Relaxed crystal structures

W4Zn3 (Fmmm), relaxed in r2SCAN:
{"group": "Fmmm", "cell": {"a": 3.167, "b": 4.414, "c": 30.506}, "sites": [["W", "8i", 0, 0, 0.1399], ["W", "8i", 0, 0, 0.2868], ["Zn", "4a", 0, 0, 0], ["Zn", "8i", 0, 0, 0.4316]]}

W4Zn3 (C2/m), relaxed in r2SCAN:
{"group": "C2/m", "cell": {"a": 4.466, "b": 3.166, "c": 167.739, "beta": 90.8}, "sites": [["Zn", "2a", 0, 0, 0], ["Zn", "4i", 0.3449, 0, 0.0124], ["Zn", "4i", 0.6894, 0, 0.0249], ["Zn", "4i", 0.0339, 0, 0.0373], ["Zn", "4i", 0.3786, 0, 0.0498], ["Zn", "4i", 0.724, 0, 0.0622], ["Zn", "4i", 0.0693, 0, 0.0747], ["Zn", "4i", 0.413, 0, 0.0871], ["Zn", "4i", 0.7567, 0, 0.0996], ["Zn", "4i", 0.1027, 0, 0.112], ["Zn", "4i", 0.4476, 0, 0.1245], ["Zn", "4i", 0.7903, 0, 0.1369], ["Zn", "4i", 0.136, 0, 0.1494], ["Zn", "4i", 0.4838, 0, 0.1618], ["Zn", "4i", -0.1748, 0, 0.1743], ["Zn", "4i", 0.1656, 0, 0.1869], ["Zn", "4i", 0.5247, 0, 0.1994], ["W", "4i", 0.1005, 0, 0.2124], ["W", "4i", 0.6065, 0, 0.2257], ["W", "4i", 0.1134, 0, 0.239], ["W", "4i", 0.6209, 0, 0.2524], ["W", "4i", 0.1282, 0, 0.2658], ["W", "4i", 0.6352, 0, 0.2792], ["W", "4i", 0.1421, 0, 0.2926], ["W", "4i", 0.6491, 0, 0.306], ["W", "4i", 0.1561, 0, 0.3193], ["W", "4i", 0.6631, 0, 0.3327], ["W", "4i", 0.17, 0, 0.3461], ["W", "4i", 0.677, 0, 0.3595], ["W", "4i", 0.184, 0, 0.3729], ["W", "4i", 0.691, 0, 0.3863], ["W", "4i", 0.1979, 0, 0.3996], ["W", "4i", 0.7049, 0, 0.413], ["W", "4i", 0.2118, 0, 0.4264], ["W", "4i", 0.7188, 0, 0.4398], ["W", "4i", 0.2257, 0, 0.4532], ["W", "4i", 0.7327, 0, 0.4665], ["W", "4i", 0.2396, 0, 0.4799], ["W", "4i", 0.7465, 0, 0.4933]]}

W4Zn3 (Cm), relaxed in r2SCAN:
{"group": "Cm", "cell": {"a": 190.672, "b": 4.484, "c": 2.734, "beta": 89.52}, "sites": [["W", "2a", 0, 0, 0], ["W", "2a", 0.0134, 0, 0.336], ["W", "2a", 0.027, 0, 0.6658], ["W", "2a", 0.0406, 0, -0.0068], ["W", "2a", 0.0542, 0, 0.3186], ["W", "2a", 0.0678, 0, 0.6443], ["W", "2a", 0.0814, 0, -0.0306], ["W", "2a", 0.0949, 0, 0.2946], ["W", "2a", 0.1085, 0, 0.6198], ["W", "2a", 0.1221, 0, -0.055], ["W", "2a", 0.1357, 0, 0.2701], ["W", "2a", 0.1493, 0, 0.5953], ["W", "2a", 0.1629, 0, -0.0796], ["W", "2a", 0.1765, 0, 0.2456], ["W", "2a", 0.1901, 0, 0.5706], ["W", "2a", 0.2037, 0, -0.1043], ["W", "2a", 0.2172, 0, 0.2209], ["W", "2a", 0.2308, 0, 0.546], ["W", "2a", 0.2444, 0, -0.1288], ["W", "2a", 0.258, 0, 0.1955], ["W", "2a", 0.2717, 0, 0.5208], ["W", "2a", 0.2852, 0, -0.167], ["W", "2a", 0.5066, 0, 0.6922], ["W", "2a", 0.5202, 0, 0.007], ["W", "2a", 0.5338, 0, 0.3328], ["W", "2a", 0.5474, 0, 0.6569], ["W", "2a", 0.561, 0, -0.0181], ["W", "2a", 0.5746, 0, 0.307], ["W", "2a", 0.5882, 0, 0.6322], ["W", "2a", 0.6017, 0, -0.0427], ["W", "2a", 0.6153, 0, 0.2824], ["W", "2a", 0.6289, 0, 0.6075], ["W", "2a", 0.6425, 0, -0.0672], ["W", "2a", 0.6561, 0, 0.2579], ["W", "2a", 0.6697, 0, 0.583], ["W", "2a", 0.6833, 0, -0.0918], ["W", "2a", 0.6969, 0, 0.2332], ["W", "2a", 0.7104, 0, 0.5586], ["W", "2a", 0.724, 0, -0.1164], ["W", "2a", 0.7376, 0, 0.2094], ["W", "2a", 0.7512, 0, 0.5348], ["W", "2a", 0.7648, 0, -0.1378], ["W", "2a", 0.7784, 0, 0.1895], ["W", "2a", 0.7918, 0, 0.5229], ["Zn", "2a", 0.2983, 0, 0.1079], ["Zn", "2a", 0.3123, 0, 0.0451], ["Zn", "2a", 0.3244, 0, 0.5293], ["Zn", "2a", 0.3365, 0, 0.0204], ["Zn", "2a", 0.3486, 0, 0.5148], ["Zn", "2a", 0.3607, 0, 0.0091], ["Zn", "2a", 0.3729, 0, 0.5059], ["Zn", "2a", 0.385, 0, 0.0037], ["Zn", "2a", 0.3971, 0, 0.5024], ["Zn", "2a", 0.4092, 0, 0.0031], ["Zn", "2a", 0.4214, 0, 0.5028], ["Zn", "2a", 0.4335, 0, 0.0017], ["Zn", "2a", 0.4456, 0, 0.4997], ["Zn", "2a", 0.4578, 0, -0.0051], ["Zn", "2a", 0.4699, 0, 0.4923], ["Zn", "2a", 0.4818, 0, -0.0132], ["Zn", "2a", 0.4936, 0, 0.4403], ["Zn", "2a", 0.8046, 0, 0.0217], ["Zn", "2a", 0.8163, 0, 0.5323], ["Zn", "2a", 0.8284, 0, 0.0271], ["Zn", "2a", 0.8405, 0, 0.5186], ["Zn", "2a", 0.8527, 0, 0.0138], ["Zn", "2a", 0.8648, 0, 0.5098], ["Zn", "2a", 0.877, 0, 0.0077], ["Zn", "2a", 0.8891, 0, 0.5074], ["Zn", "2a", 0.9012, 0, 0.0066], ["Zn", "2a", 0.9134, 0, 0.5067], ["Zn", "2a", 0.9255, 0, 0.0062], ["Zn", "2a", 0.9376, 0, 0.5035], ["Zn", "2a", 0.9497, 0, 0.0005], ["Zn", "2a", 0.9619, 0, 0.4947], ["Zn", "2a", 0.9742, 0, -0.0109], ["Zn", "2a", 0.9867, 0, 0.5007]]}

W4Zn3 (P321), relaxed in r2SCAN:
{"group": "P321", "cell": {"a": 4.481, "c": 67.985}, "sites": [["Zn", "3e", 0.3327, 0, 0], ["Zn", "2c", 0, 0, 0.0365], ["Zn", "2d", "1/3", "2/3", 0.0342], ["Zn", "2d", "2/3", "1/3", 0.0384], ["Zn", "6g", 0.3332, 0.0014, 0.0729], ["Zn", "2c", 0, 0, 0.1095], ["Zn", "2d", "1/3", "2/3", 0.1067], ["Zn", "2d", "2/3", "1/3", 0.1108], ["Zn", "6g", 0.3337, 0.0114, 0.1448], ["Zn", "2d", "1/3", "2/3", 0.1745], ["Zn", "2d", "2/3", "1/3", 0.1844], ["Zn", "2c", 0, 0, 0.1979], ["W", "2d", "1/3", "2/3", 0.2121], ["W", "2d", "2/3", "1/3", 0.224], ["W", "2c", 0, 0, 0.2381], ["W", "2d", "1/3", "2/3", 0.2509], ["W", "2d", "2/3", "1/3", 0.2645], ["W", "2c", 0, 0, 0.278], ["W", "2d", "1/3", "2/3", 0.2913], ["W", "2d", "2/3", "1/3", 0.3049], ["W", "2c", 0, 0, 0.3184], ["W", "2d", "1/3", "2/3", 0.3319], ["W", "2d", "2/3", "1/3", 0.3452], ["W", "2c", 0, 0, 0.3587], ["W", "2d", "1/3", "2/3", 0.3722], ["W", "2d", "2/3", "1/3", 0.3856], ["W", "2c", 0, 0, 0.3991], ["W", "2d", "1/3", "2/3", 0.4126], ["W", "2d", "2/3", "1/3", 0.426], ["W", "2c", 0, 0, 0.4395], ["W", "2d", "1/3", "2/3", 0.4529], ["W", "2d", "2/3", "1/3", 0.4664], ["W", "2c", 0, 0, 0.4798], ["W", "2d", "1/3", "2/3", 0.4933]]}

W4Zn3 (R-3m), relaxed in r2SCAN:
{"group": "R-3m", "cell": {"a": 4.414, "c": 18.874}, "sites": [["Zn", "3a", 0, 0, 0], ["W", "6c", 0, 0, 0.141], ["Zn", "6c", 0, 0, 0.2857], ["W", "6c", 0, 0, 0.4322]]}

W4Zn3 (P21/m), relaxed in r2SCAN:
{"group": "P2_1/m", "cell": {"a": 2.733, "b": 4.482, "c": 86.643, "beta": 89.8}, "sites": [["W", "2e", 0.3326, 0.25, 0.0075], ["W", "2e", -0.0024, 0.75, 0.0224], ["W", "2e", 0.6629, 0.25, 0.0374], ["W", "2e", 0.3281, 0.75, 0.0524], ["W", "2e", -0.0069, 0.25, 0.0673], ["W", "2e", 0.6581, 0.75, 0.0823], ["W", "2e", 0.3233, 0.25, 0.0972], ["W", "2e", -0.0113, 0.75, 0.1122], ["W", "2e", 0.6536, 0.25, 0.1271], ["W", "2e", 0.3187, 0.75, 0.1421], ["W", "2e", -0.0166, 0.25, 0.1571], ["W", "2e", 0.6492, 0.75, 0.172], ["W", "2e", 0.3134, 0.25, 0.187], ["W", "2e", -0.0208, 0.75, 0.2019], ["W", "2e", 0.6421, 0.25, 0.2169], ["W", "2e", 0.3115, 0.75, 0.2318], ["W", "2e", -0.0273, 0.25, 0.2469], ["W", "2e", 0.646, 0.75, 0.2617], ["W", "2e", 0.2921, 0.25, 0.2767], ["W", "2e", 0.9865, 0.75, 0.2913], ["Zn", "2e", 0.5492, 0.25, 0.3054], ["Zn", "2e", 0.4902, 0.75, 0.3205], ["Zn", "2e", 0.0058, 0.25, 0.3313], ["Zn", "2e", 0.0061, 0.75, 0.3482], ["Zn", "2e", 0.5032, 0.25, 0.3576], ["Zn", "2e", 0.5033, 0.75, 0.3752], ["Zn", "2e", 0.0035, 0.25, 0.3843], ["Zn", "2e", 0.0001, 0.75, 0.402], ["Zn", "2e", 0.5006, 0.25, 0.411], ["Zn", "2e", 0.4996, 0.75, 0.4287], ["Zn", "2e", 0.0006, 0.25, 0.4377], ["Zn", "2e", -0.0014, 0.75, 0.4554], ["Zn", "2e", 0.5007, 0.25, 0.4645], ["Zn", "2e", 0.4985, 0.75, 0.4821], ["Zn", "2e", 0.0004, 0.25, 0.4912]]}

W4Zn3 (C2/m), relaxed in r2SCAN:
{"group": "C2/m", "cell": {"a": 4.48, "b": 3.155, "c": 91.417, "beta": 90.57}, "sites": [["W", "4i", 0.1957, 0, 0.2177], ["W", "4i", 0.2032, 0, 0.2666], ["W", "4i", 0.2134, 0, 0.3157], ["W", "4i", 0.2231, 0, 0.3649], ["W", "4i", 0.233, 0, 0.414], ["W", "4i", 0.2427, 0, 0.4631], ["W", "4i", 0.2525, 0, 0.5123], ["W", "4i", 0.2621, 0, 0.5614], ["W", "4i", 0.272, 0, 0.6106], ["W", "4i", 0.2817, 0, 0.6597], ["W", "4i", 0.2917, 0, 0.7089], ["W", "4i", 0.3012, 0, 0.758], ["Zn", "4i", 0.1093, 0, 0.8748], ["Zn", "4i", 0.1544, 0, 0.9201], ["Zn", "4i", 0.1681, 0, 0.9886], ["Zn", "4i", 0.1784, 0, 0.0572], ["Zn", "4i", 0.2164, 0, 0.1024], ["Zn", "4i", 0.2485, 0, 0.1712], ["Zn", "4i", 0.3807, 0, 0.8062], ["Zn", "4i", 0.4198, 0, 0.8517], ["Zn", "4i", 0.4983, 0, 0.9658]]}
